Relaxed surfaces of Ge2TeSe (R-3m)

Miller indices refer to the conventional cell with roughly a = 4.1 Å, c = 20.2 Å. A slab's termination, or an adsorbate's site, needn't be the most stable one. Unless it was free, the lattice is the bulk crystal's, which may come from another functional.

A (10-14) slab with S added as an adsorbate (12 Ge, 1 S, 6 Se and 6 Te atoms), relaxed in r2SCAN with the first 16 atoms held:
25
Lattice="-8.2151 0 0 -4.1076 -8.1879 0 0 0 20.1825" pbc="T T F"
Te -10.269 -6.19 5.885
Te -6.161 -6.19 5.885
Ge -8.215 -3.776 6.037
Ge -4.108 -3.776 6.037
Se -6.161 -2.125 6.093
Se -2.054 -2.125 6.093
Ge -8.215 -8.029 6.159
Ge -4.108 -8.029 6.159
Te -8.215 -4.121 8.841
Te -4.108 -4.121 8.841
Ge -6.161 -1.988 8.78
Ge -2.054 -1.988 8.78
Se -8.215 -0.027 8.841
Se -4.108 -0.027 8.841
Ge -10.269 -6.255 8.903
Ge -6.161 -6.255 8.903
Ge -4.186 -7.882 11.505
Ge -8.372 -7.827 11.49
Se -10.303 -6.268 11.52
Se -6.124 -6.265 11.519
Ge -4.288 -3.963 11.688
Te -6.14 -2.065 11.815
Te -2.089 -2.08 11.763
Ge -8.293 -3.763 12.444
S -9.409 -2.424 13.994

A (10-14) slab with S added as an adsorbate (12 Ge, 1 S, 6 Se and 6 Te atoms), relaxed in r2SCAN with the first 16 atoms held:
25
Lattice="-8.2151 0 0 -4.1076 -8.1879 0 0 0 20.1825" pbc="T T F"
Te -10.269 -6.19 5.885
Te -6.161 -6.19 5.885
Ge -8.215 -3.776 6.037
Ge -4.108 -3.776 6.037
Se -6.161 -2.125 6.093
Se -2.054 -2.125 6.093
Ge -8.215 -8.029 6.159
Ge -4.108 -8.029 6.159
Te -8.215 -4.121 8.841
Te -4.108 -4.121 8.841
Ge -6.161 -1.988 8.78
Ge -2.054 -1.988 8.78
Se -8.215 -0.027 8.841
Se -4.108 -0.027 8.841
Ge -10.269 -6.255 8.903
Ge -6.161 -6.255 8.903
Ge -4.108 -0.135 11.506
Se -10.236 -6.191 11.558
Se -6.196 -6.186 11.556
Ge -4.109 -4.651 11.618
Ge -8.212 -4.51 11.618
Te -2.159 -2.129 11.847
Te -6.048 -2.132 11.851
Ge -8.21 -0.804 12.598
S -4.107 -7.87 14.308

A (10-14) slab with S added as an adsorbate (12 Ge, 1 S, 6 Se and 6 Te atoms), relaxed in r2SCAN with the first 16 atoms held:
25
Lattice="-8.2151 0 0 -4.1076 -8.1879 0 0 0 20.1825" pbc="T T F"
Te -10.269 -6.19 5.885
Te -6.161 -6.19 5.885
Ge -8.215 -3.776 6.037
Ge -4.108 -3.776 6.037
Se -6.161 -2.125 6.093
Se -2.054 -2.125 6.093
Ge -8.215 -8.029 6.159
Ge -4.108 -8.029 6.159
Te -8.215 -4.121 8.841
Te -4.108 -4.121 8.841
Ge -6.161 -1.988 8.78
Ge -2.054 -1.988 8.78
Se -8.215 -0.027 8.841
Se -4.108 -0.027 8.841
Ge -10.269 -6.255 8.903
Ge -6.161 -6.255 8.903
Ge -12.109 -7.905 11.511
Se -10.296 -6.233 11.546
Se -6.148 -6.18 11.66
Ge -8.175 -3.855 11.691
Ge -4.011 -3.817 11.659
Te -6.164 -2.062 11.797
Te -2.038 -2.043 11.768
Ge -8.12 -7.768 12.012
S -6.983 -6.622 13.71

A (10-14) slab with S added as an adsorbate (12 Ge, 1 S, 6 Se and 6 Te atoms), relaxed in r2SCAN with the first 16 atoms held:
25
Lattice="-8.2151 0 0 -4.1076 -8.1879 0 0 0 20.1825" pbc="T T F"
Te -10.269 -6.19 5.885
Te -6.161 -6.19 5.885
Ge -8.215 -3.776 6.037
Ge -4.108 -3.776 6.037
Se -6.161 -2.125 6.093
Se -2.054 -2.125 6.093
Ge -8.215 -8.029 6.159
Ge -4.108 -8.029 6.159
Te -8.215 -4.121 8.841
Te -4.108 -4.121 8.841
Ge -6.161 -1.988 8.78
Ge -2.054 -1.988 8.78
Se -8.215 -0.027 8.841
Se -4.108 -0.027 8.841
Ge -10.269 -6.255 8.903
Ge -6.161 -6.255 8.903
Ge -8.216 -0.328 11.519
Ge -4.108 -0.277 11.468
Se -10.109 -6.212 11.619
Se -6.324 -6.213 11.62
Ge -8.219 -4.363 11.64
Te -6.162 -2.088 11.777
Te -2.052 -2.09 11.777
Ge -4.109 -5.234 12.342
S -4.104 -4.495 14.253

A (10-14) slab (12 Ge, 6 Se and 6 Te atoms), relaxed in r2SCAN with the first 16 atoms held:
24
Lattice="-8.2151 0 0 -4.1076 -8.1879 0 0 0 20.1825" pbc="T T F"
Te -10.269 -6.19 5.885
Te -6.161 -6.19 5.885
Ge -8.215 -3.776 6.037
Ge -4.108 -3.776 6.037
Se -6.161 -2.125 6.093
Se -2.054 -2.125 6.093
Ge -8.215 -8.029 6.159
Ge -4.108 -8.029 6.159
Te -8.215 -4.121 8.841
Te -4.108 -4.121 8.841
Ge -6.161 -1.988 8.78
Ge -2.054 -1.988 8.78
Se -8.215 -0.027 8.841
Se -4.108 -0.027 8.841
Ge -10.269 -6.255 8.903
Ge -6.161 -6.255 8.903
Ge -8.215 -0.558 11.447
Ge -8.212 -7.979 11.49
Se -10.174 -6.111 11.555
Se -6.252 -6.109 11.553
Ge -8.212 -4.007 11.634
Te -6.124 -2.096 11.777
Te -2.09 -2.094 11.776
Ge -4.108 -6.657 12.796

A (10-14) slab with S added as an adsorbate (12 Ge, 1 S, 6 Se and 6 Te atoms), relaxed in r2SCAN with the first 16 atoms held:
25
Lattice="-8.2151 0 0 -4.1076 -8.1879 0 0 0 20.1825" pbc="T T F"
Te -10.269 -6.19 5.885
Te -6.161 -6.19 5.885
Ge -8.215 -3.776 6.037
Ge -4.108 -3.776 6.037
Se -6.161 -2.125 6.093
Se -2.054 -2.125 6.093
Ge -8.215 -8.029 6.159
Ge -4.108 -8.029 6.159
Te -8.215 -4.121 8.841
Te -4.108 -4.121 8.841
Ge -6.161 -1.988 8.78
Ge -2.054 -1.988 8.78
Se -8.215 -0.027 8.841
Se -4.108 -0.027 8.841
Ge -10.269 -6.255 8.903
Ge -6.161 -6.255 8.903
Ge -8.215 -7.886 11.445
Se -10.164 -6.19 11.501
Se -6.265 -6.188 11.501
Ge -8.215 -3.894 11.634
Ge -4.108 -3.501 11.768
Te -6.245 -1.928 11.803
Te -1.969 -1.928 11.801
Ge -4.109 -6.819 12.871
S -4.105 -4.671 13.686

A (10-14) slab with S added as an adsorbate (12 Ge, 1 S, 6 Se and 6 Te atoms), relaxed in r2SCAN with the first 16 atoms held:
25
Lattice="-8.2151 0 0 -4.1076 -8.1879 0 0 0 20.1825" pbc="T T F"
Te -10.269 -6.19 5.885
Te -6.161 -6.19 5.885
Ge -8.215 -3.776 6.037
Ge -4.108 -3.776 6.037
Se -6.161 -2.125 6.093
Se -2.054 -2.125 6.093
Ge -8.215 -8.029 6.159
Ge -4.108 -8.029 6.159
Te -8.215 -4.121 8.841
Te -4.108 -4.121 8.841
Ge -6.161 -1.988 8.78
Ge -2.054 -1.988 8.78
Se -8.215 -0.027 8.841
Se -4.108 -0.027 8.841
Ge -10.269 -6.255 8.903
Ge -6.161 -6.255 8.903
Ge -8.223 -7.892 11.442
Ge -4.113 -7.782 11.444
Se -10.258 -6.26 11.518
Se -6.178 -6.262 11.517
Ge -8.224 -3.968 11.668
Te -6.269 -2.028 11.906
Te -1.958 -2.027 11.904
Ge -4.112 -3.432 12.505
S -4.111 -4.633 14.163

A (10-14) slab with S added as an adsorbate (12 Ge, 1 S, 6 Se and 6 Te atoms), relaxed in r2SCAN with the first 16 atoms held:
25
Lattice="-8.2151 0 0 -4.1076 -8.1879 0 0 0 20.1825" pbc="T T F"
Te -10.269 -6.19 5.885
Te -6.161 -6.19 5.885
Ge -8.215 -3.776 6.037
Ge -4.108 -3.776 6.037
Se -6.161 -2.125 6.093
Se -2.054 -2.125 6.093
Ge -8.215 -8.029 6.159
Ge -4.108 -8.029 6.159
Te -8.215 -4.121 8.841
Te -4.108 -4.121 8.841
Ge -6.161 -1.988 8.78
Ge -2.054 -1.988 8.78
Se -8.215 -0.027 8.841
Se -4.108 -0.027 8.841
Ge -10.269 -6.255 8.903
Ge -6.161 -6.255 8.903
Ge -8.212 -8.136 11.474
Ge -4.107 -3.459 11.538
Se -10.133 -6.27 11.55
Se -6.297 -6.267 11.551
Ge -8.21 -4.17 11.636
Te -6.233 -1.994 11.814
Te -1.982 -1.991 11.813
Ge -4.103 -5.661 12.685
S -4.108 -5.923 14.711

A (10-14) slab with S added as an adsorbate (12 Ge, 1 S, 6 Se and 6 Te atoms), relaxed in r2SCAN with the first 16 atoms held:
25
Lattice="-8.2151 0 0 -4.1076 -8.1879 0 0 0 20.1825" pbc="T T F"
Te -10.269 -6.19 5.885
Te -6.161 -6.19 5.885
Ge -8.215 -3.776 6.037
Ge -4.108 -3.776 6.037
Se -6.161 -2.125 6.093
Se -2.054 -2.125 6.093
Ge -8.215 -8.029 6.159
Ge -4.108 -8.029 6.159
Te -8.215 -4.121 8.841
Te -4.108 -4.121 8.841
Ge -6.161 -1.988 8.78
Ge -2.054 -1.988 8.78
Se -8.215 -0.027 8.841
Se -4.108 -0.027 8.841
Ge -10.269 -6.255 8.903
Ge -6.161 -6.255 8.903
Se -10.147 -6.235 11.546
Ge -4.385 -0.018 11.521
Se -6.18 -6.165 11.579
Ge -8.42 -4.414 11.667
Ge -4.552 -4.227 11.661
Te -6.212 -2.077 11.735
Te -2.087 -2.146 11.768
Ge -0.438 -0.017 12.245
S -1.691 -1.065 13.901

A (10-14) slab (12 Ge, 6 Se and 6 Te atoms), relaxed in r2SCAN with the first 16 atoms held:
24
Lattice="-8.2151 0 0 -4.1076 -8.1879 0 0 0 20.1825" pbc="T T F"
Te -10.269 -6.19 5.885
Te -6.161 -6.19 5.885
Ge -8.215 -3.776 6.037
Ge -4.108 -3.776 6.037
Se -6.161 -2.125 6.093
Se -2.054 -2.125 6.093
Ge -8.215 -8.029 6.159
Ge -4.108 -8.029 6.159
Te -8.215 -4.121 8.841
Te -4.108 -4.121 8.841
Ge -6.161 -1.988 8.78
Ge -2.054 -1.988 8.78
Se -8.215 -0.027 8.841
Se -4.108 -0.027 8.841
Ge -10.269 -6.255 8.903
Ge -6.161 -6.255 8.903
Ge -8.217 -8.078 11.48
Se -10.188 -6.234 11.546
Se -6.241 -6.235 11.545
Ge -8.218 -4.095 11.647
Ge -4.108 -3.574 11.583
Te -6.204 -2.019 11.805
Te -2.01 -2.02 11.805
Ge -4.108 -5.783 12.831

A (10-14) slab (12 Ge, 6 Se and 6 Te atoms), relaxed in HSE06+D4 with the first 16 atoms held:
24
Lattice="-8.2151 0 0 -4.1076 -8.1879 0 0 0 20.1825" pbc="T T F"
Te -10.269 -6.19 5.885
Te -6.161 -6.19 5.885
Ge -8.215 -3.776 6.037
Ge -4.108 -3.776 6.037
Se -6.161 -2.125 6.093
Se -2.054 -2.125 6.093
Ge -8.215 -8.029 6.159
Ge -4.108 -8.029 6.159
Te -8.215 -4.121 8.841
Te -4.108 -4.121 8.841
Ge -6.161 -1.988 8.78
Ge -2.054 -1.988 8.78
Se -8.215 -0.027 8.841
Se -4.108 -0.027 8.841
Ge -10.269 -6.255 8.903
Ge -6.161 -6.255 8.903
Ge -8.215 -7.817 11.431
Ge -4.107 -7.817 11.431
Se -10.268 -6.24 11.488
Se -6.162 -6.241 11.488
Ge -8.215 -3.852 11.612
Ge -4.108 -3.85 11.612
Te -6.162 -2.076 11.727
Te -2.053 -2.076 11.727

A (10-14) slab with S added as an adsorbate (12 Ge, 1 S, 6 Se and 6 Te atoms), relaxed in HSE06+D4 with the first 16 atoms held:
25
Lattice="-8.2151 0 0 -4.1076 -8.1879 0 0 0 20.1825" pbc="T T F"
Te -10.269 -6.19 5.885
Te -6.161 -6.19 5.885
Ge -8.215 -3.776 6.037
Ge -4.108 -3.776 6.037
Se -6.161 -2.125 6.093
Se -2.054 -2.125 6.093
Ge -8.215 -8.029 6.159
Ge -4.108 -8.029 6.159
Te -8.215 -4.121 8.841
Te -4.108 -4.121 8.841
Ge -6.161 -1.988 8.78
Ge -2.054 -1.988 8.78
Se -8.215 -0.027 8.841
Se -4.108 -0.027 8.841
Ge -10.269 -6.255 8.903
Ge -6.161 -6.255 8.903
Ge -8.216 -7.781 11.451
Se -10.18 -6.128 11.453
Se -6.255 -6.127 11.453
Ge -8.219 -3.869 11.639
Ge -4.111 -3.373 11.614
Te -6.259 -1.884 11.718
Te -1.96 -1.886 11.719
Ge -4.109 -6.78 12.753
S -4.107 -4.586 13.485

A (10-14) slab with C added as an adsorbate (1 C, 12 Ge, 6 Se and 6 Te atoms), relaxed in RPBE with the first 16 atoms held:
25
Lattice="-8.3494 0 0 -4.1747 -8.3398 0 0 0 20.2829" pbc="T T F"
Te -10.437 -6.291 5.877
Te -6.262 -6.291 5.877
Ge -8.349 -3.829 6.043
Ge -4.175 -3.829 6.043
Se -6.262 -2.15 6.079
Se -2.087 -2.15 6.079
Ge -8.349 -8.161 6.17
Ge -4.175 -8.161 6.17
Ge -6.262 -2.008 8.83
Ge -2.087 -2.008 8.83
Te -8.349 -4.18 8.891
Te -4.175 -4.18 8.891
Se -8.349 -0.01 8.891
Se -4.175 -0.01 8.891
Ge -10.437 -6.351 8.953
Ge -6.262 -6.351 8.953
Ge -8.331 -8.29 11.579
Se -10.01 -6.221 11.69
Ge -8.39 -4.022 11.725
Ge -8.451 -0.482 11.657
Te -2.127 -2.177 11.915
Se -6.477 -6.457 12.023
Te -6.351 -1.941 12.151
C -4.723 -7.128 12.403
Ge -3.634 -5.809 13.245

A (10-14) slab with C added as an adsorbate (1 C, 12 Ge, 6 Se and 6 Te atoms), relaxed in RPBE with the first 16 atoms held:
25
Lattice="-8.3494 0 0 -4.1747 -8.3398 0 0 0 20.2829" pbc="T T F"
Te -10.437 -6.291 5.877
Te -6.262 -6.291 5.877
Ge -8.349 -3.829 6.043
Ge -4.175 -3.829 6.043
Se -6.262 -2.15 6.079
Se -2.087 -2.15 6.079
Ge -8.349 -8.161 6.17
Ge -4.175 -8.161 6.17
Ge -6.262 -2.008 8.83
Ge -2.087 -2.008 8.83
Te -8.349 -4.18 8.891
Te -4.175 -4.18 8.891
Se -8.349 -0.01 8.891
Se -4.175 -0.01 8.891
Ge -10.437 -6.351 8.953
Ge -6.262 -6.351 8.953
C -6.1 -6.818 11.183
Ge -4.344 -7.899 11.448
Ge -7.805 -7.952 11.524
Se -10.927 -6.103 11.709
Ge -4.102 -3.913 11.712
Ge -8.17 -3.757 11.743
Te -6.322 -1.845 11.8
Te -2.14 -1.884 12.064
Se -6.165 -5.449 12.514

A (10-14) slab with C added as an adsorbate (1 C, 12 Ge, 6 Se and 6 Te atoms), relaxed in RPBE with the first 16 atoms held:
25
Lattice="-8.3494 0 0 -4.1747 -8.3398 0 0 0 20.2829" pbc="T T F"
Te -10.437 -6.291 5.877
Te -6.262 -6.291 5.877
Ge -8.349 -3.829 6.043
Ge -4.175 -3.829 6.043
Se -6.262 -2.15 6.079
Se -2.087 -2.15 6.079
Ge -8.349 -8.161 6.17
Ge -4.175 -8.161 6.17
Ge -6.262 -2.008 8.83
Ge -2.087 -2.008 8.83
Te -8.349 -4.18 8.891
Te -4.175 -4.18 8.891
Se -8.349 -0.01 8.891
Se -4.175 -0.01 8.891
Ge -10.437 -6.351 8.953
Ge -6.262 -6.351 8.953
Ge -12.387 -8.078 11.535
Ge -8.199 -8.229 11.601
Se -10.594 -6.429 11.736
Se -6.315 -6.402 11.743
Ge -7.99 -4.274 11.728
Te -2.381 -2.164 11.999
Te -6.076 -2.316 12.242
C -4.142 -3.276 12.435
Ge -4.167 -4.957 13.279
